Relaxed structures from a DFT study of NiI2 adsorbed on Si-terminated NiSi2(111)

They can include metastable forms and reference structures, such as a clean host or a free molecule. Learned potentials proposed many of the starting structures, and made any amorphous part.

A slab (I2Ni37Si72), relaxed in rev-vdW-DF2 with the first 54 atoms held:
111
Lattice="11.5344 0 0 -5.7672 9.9891 0 0 0 27.5" pbc="T T F"
Si 0 2.22 6
Si 3.845 2.22 6
Si 7.69 2.22 6
Si -1.922 5.55 6
Si 1.922 5.55 6
Si 5.767 5.55 6
Si -3.845 8.879 6
Si 0 8.879 6
Si 3.845 8.879 6
Ni 1.922 1.11 6.785
Ni 5.767 1.11 6.785
Ni 9.612 1.11 6.785
Ni 0 4.44 6.785
Ni 3.845 4.44 6.785
Ni 7.69 4.44 6.785
Ni -1.922 7.769 6.785
Ni 1.922 7.769 6.785
Ni 5.767 7.769 6.785
Si 0 0 7.57
Si 3.845 0 7.57
Si 7.69 0 7.57
Si -1.922 3.33 7.57
Si 1.922 3.33 7.57
Si 5.767 3.33 7.57
Si -3.845 6.659 7.57
Si 0 6.659 7.57
Si 3.845 6.659 7.57
Si 1.922 1.11 9.139
Si 5.767 1.11 9.139
Si 9.612 1.11 9.139
Si 0 4.44 9.139
Si 3.845 4.44 9.139
Si 7.69 4.44 9.139
Si -1.922 7.769 9.139
Si 1.922 7.769 9.139
Si 5.767 7.769 9.139
Ni 0 0 9.924
Ni 3.845 0 9.924
Ni 7.69 0 9.924
Ni -1.922 3.33 9.924
Ni 1.922 3.33 9.924
Ni 5.767 3.33 9.924
Ni -3.845 6.659 9.924
Ni 0 6.659 9.924
Ni 3.845 6.659 9.924
Si 0 2.22 10.709
Si 3.845 2.22 10.709
Si 7.69 2.22 10.709
Si -1.922 5.55 10.709
Si 1.922 5.55 10.709
Si 5.767 5.55 10.709
Si -3.845 8.879 10.709
Si 0 8.879 10.709
Si 3.845 8.879 10.709
Si -1.894 3.312 12.277
Si 1.97 3.32 12.273
Si 5.799 3.318 12.271
Si -3.825 6.635 12.276
Si 0.028 6.639 12.28
Si 3.882 6.637 12.272
Si -5.735 9.969 12.278
Si -1.894 9.966 12.28
Si 1.947 9.966 12.284
Ni 0.052 2.212 13.033
Ni 7.714 2.207 13.049
Ni 3.881 8.847 13.049
Ni 3.893 2.202 13.055
Ni -1.903 5.526 13.053
Ni 1.967 5.54 13.057
Ni 5.795 5.524 13.097
Ni -3.822 8.85 13.053
Ni 0.027 8.854 13.063
Si 1.967 1.088 13.823
Si 9.652 1.091 13.783
Si 0.037 4.429 13.826
Si 5.807 1.087 13.867
Si 3.87 4.41 13.901
Si 7.724 4.415 13.891
Si -1.9 7.742 13.861
Si 5.8 7.748 13.888
Si 1.96 7.751 13.867
Si 0.051 2.184 15.423
Si 7.731 2.207 15.444
Si -3.801 8.841 15.45
Si 3.91 8.826 15.444
Si 3.905 2.179 15.453
Si -1.88 5.509 15.45
Si 1.972 5.527 15.455
Si 5.798 5.506 15.493
Si 0.026 8.831 15.459
Ni 9.637 1.061 16.017
Ni 1.983 1.063 16.096
Ni 0.044 4.419 16.1
Ni 5.827 1.067 16.167
Ni 3.866 4.388 16.221
Ni 7.742 4.398 16.209
Ni -1.885 7.726 16.166
Ni 1.971 7.747 16.166
Ni 5.814 7.74 16.207
Si 5.806 3.277 16.93
Si -3.794 6.625 16.895
Si 0.048 6.613 16.908
Si 3.874 6.626 16.93
Si -1.886 9.961 16.908
Si 1.992 9.966 16.896
Si 0.015 0.045 16.957
Si -1.826 3.227 16.959
Si 1.899 3.25 16.965
Ni 10.379 1.491 18.355
I 8.352 0.312 19.445
I 0.785 2.62 19.478

A slab (I2Ni37Si72), relaxed in rev-vdW-DF2 with the first 54 atoms held:
111
Lattice="11.5344 0 0 -5.7672 9.9891 0 0 0 27.5" pbc="T T F"
Si 0 2.22 6
Si 3.845 2.22 6
Si 7.69 2.22 6
Si -1.922 5.55 6
Si 1.922 5.55 6
Si 5.767 5.55 6
Si -3.845 8.879 6
Si 0 8.879 6
Si 3.845 8.879 6
Ni 1.922 1.11 6.785
Ni 5.767 1.11 6.785
Ni 9.612 1.11 6.785
Ni 0 4.44 6.785
Ni 3.845 4.44 6.785
Ni 7.69 4.44 6.785
Ni -1.922 7.769 6.785
Ni 1.922 7.769 6.785
Ni 5.767 7.769 6.785
Si 0 0 7.57
Si 3.845 0 7.57
Si 7.69 0 7.57
Si -1.922 3.33 7.57
Si 1.922 3.33 7.57
Si 5.767 3.33 7.57
Si -3.845 6.659 7.57
Si 0 6.659 7.57
Si 3.845 6.659 7.57
Si 1.922 1.11 9.139
Si 5.767 1.11 9.139
Si 9.612 1.11 9.139
Si 0 4.44 9.139
Si 3.845 4.44 9.139
Si 7.69 4.44 9.139
Si -1.922 7.769 9.139
Si 1.922 7.769 9.139
Si 5.767 7.769 9.139
Ni 0 0 9.924
Ni 3.845 0 9.924
Ni 7.69 0 9.924
Ni -1.922 3.33 9.924
Ni 1.922 3.33 9.924
Ni 5.767 3.33 9.924
Ni -3.845 6.659 9.924
Ni 0 6.659 9.924
Ni 3.845 6.659 9.924
Si 0 2.22 10.709
Si 3.845 2.22 10.709
Si 7.69 2.22 10.709
Si -1.922 5.55 10.709
Si 1.922 5.55 10.709
Si 5.767 5.55 10.709
Si -3.845 8.879 10.709
Si 0 8.879 10.709
Si 3.845 8.879 10.709
Si -1.883 3.303 12.275
Si 1.953 3.312 12.284
Si 5.789 3.304 12.276
Si -3.815 6.652 12.273
Si 0.039 6.651 12.269
Si 3.867 6.653 12.269
Si 1.954 9.946 12.271
Si -5.733 9.974 12.284
Si -1.894 9.972 12.284
Ni 7.721 2.158 13.014
Ni -1.867 5.545 13.027
Ni 5.776 5.546 13.029
Ni 0.035 2.204 13.072
Ni 3.876 2.201 13.073
Ni 1.956 5.536 13.068
Ni -3.811 8.858 13.073
Ni 0.025 8.859 13.087
Ni 3.889 8.861 13.087
Si 7.722 4.408 13.701
Si 1.957 1.087 13.88
Si 5.802 1.094 13.882
Si 9.649 1.095 13.879
Si 0.035 4.424 13.864
Si 3.88 4.423 13.865
Si -1.893 7.744 13.89
Si 5.809 7.744 13.891
Si 1.958 7.753 13.877
Si 7.746 2.151 15.4
Si -1.859 5.533 15.411
Si 5.811 5.534 15.413
Si 0.062 2.193 15.48
Si 3.894 2.193 15.481
Si 1.975 5.516 15.457
Si -3.79 8.833 15.481
Si 0.045 8.856 15.48
Si 3.91 8.856 15.479
Ni 7.742 4.391 15.88
Ni 1.978 1.073 16.181
Ni 5.82 1.103 16.199
Ni 9.672 1.102 16.197
Ni 0.039 4.411 16.169
Ni 3.912 4.411 16.169
Ni -1.887 7.72 16.212
Ni 1.978 7.747 16.18
Ni 5.843 7.721 16.214
Si 1.975 3.31 16.919
Si 0.048 6.621 16.903
Si 3.904 6.622 16.901
Si -5.717 9.959 16.914
Si -1.866 9.96 16.914
Si 1.977 9.986 16.925
Si 5.91 3.369 16.998
Si 9.575 3.37 16.997
Si 7.742 6.432 17.008
Ni 7.745 4.263 18.252
I -1.726 3.709 19.679
I 5.658 3.738 19.669

A slab (I2Ni37Si72), relaxed in rev-vdW-DF2 with the first 54 atoms held:
111
Lattice="11.5344 0 0 -5.7672 9.9891 0 0 0 27.5" pbc="T T F"
Si 0 2.22 6
Si 3.845 2.22 6
Si 7.69 2.22 6
Si -1.922 5.55 6
Si 1.922 5.55 6
Si 5.767 5.55 6
Si -3.845 8.879 6
Si 0 8.879 6
Si 3.845 8.879 6
Ni 1.922 1.11 6.785
Ni 5.767 1.11 6.785
Ni 9.612 1.11 6.785
Ni 0 4.44 6.785
Ni 3.845 4.44 6.785
Ni 7.69 4.44 6.785
Ni -1.922 7.769 6.785
Ni 1.922 7.769 6.785
Ni 5.767 7.769 6.785
Si 0 0 7.57
Si 3.845 0 7.57
Si 7.69 0 7.57
Si -1.922 3.33 7.57
Si 1.922 3.33 7.57
Si 5.767 3.33 7.57
Si -3.845 6.659 7.57
Si 0 6.659 7.57
Si 3.845 6.659 7.57
Si 1.922 1.11 9.139
Si 5.767 1.11 9.139
Si 9.612 1.11 9.139
Si 0 4.44 9.139
Si 3.845 4.44 9.139
Si 7.69 4.44 9.139
Si -1.922 7.769 9.139
Si 1.922 7.769 9.139
Si 5.767 7.769 9.139
Ni 0 0 9.924
Ni 3.845 0 9.924
Ni 7.69 0 9.924
Ni -1.922 3.33 9.924
Ni 1.922 3.33 9.924
Ni 5.767 3.33 9.924
Ni -3.845 6.659 9.924
Ni 0 6.659 9.924
Ni 3.845 6.659 9.924
Si 0 2.22 10.709
Si 3.845 2.22 10.709
Si 7.69 2.22 10.709
Si -1.922 5.55 10.709
Si 1.922 5.55 10.709
Si 5.767 5.55 10.709
Si -3.845 8.879 10.709
Si 0 8.879 10.709
Si 3.845 8.879 10.709
Si -1.893 3.313 12.277
Si 1.956 3.312 12.278
Si 5.798 3.324 12.276
Si -3.819 6.638 12.271
Si 0.032 6.65 12.284
Si 3.883 6.638 12.272
Si -5.736 9.952 12.273
Si -1.889 9.975 12.28
Si 1.953 9.975 12.28
Ni 0.032 2.178 13.034
Ni -1.9 5.535 13.048
Ni 1.968 5.534 13.049
Ni 3.881 2.215 13.052
Ni 7.72 2.215 13.053
Ni 5.802 5.538 13.098
Ni -3.806 8.846 13.055
Ni 3.875 8.845 13.057
Ni 0.035 8.868 13.063
Si 1.964 1.083 13.823
Si 9.639 1.083 13.826
Si 0.035 4.414 13.783
Si 5.802 1.104 13.861
Si 3.879 4.421 13.888
Si 7.728 4.422 13.89
Si -1.884 7.746 13.867
Si 1.957 7.745 13.867
Si 5.804 7.762 13.902
Si 0.055 2.193 15.425
Si 3.9 2.201 15.45
Si -1.891 5.519 15.443
Si 1.999 5.52 15.444
Si 7.745 2.203 15.451
Si 5.82 5.544 15.493
Si -3.78 8.847 15.453
Si 3.889 8.847 15.455
Si 0.055 8.88 15.459
Ni 0.053 4.442 16.017
Ni 1.994 1.081 16.096
Ni 9.651 1.081 16.101
Ni 5.823 1.099 16.166
Ni 3.892 4.413 16.207
Ni 7.751 4.415 16.208
Ni -1.856 7.739 16.167
Ni 1.966 7.739 16.167
Ni 5.823 7.776 16.222
Si 5.821 3.303 16.895
Si 0.053 6.61 16.895
Si -3.78 6.652 16.93
Si 3.888 6.651 16.93
Si -1.88 9.971 16.909
Si 1.986 9.97 16.909
Si 0.057 0.06 16.964
Si -1.787 3.297 16.959
Si 1.891 3.294 16.956
Ni 0.052 3.58 18.355
I 0.058 5.922 19.443
I 0.054 1.335 19.48
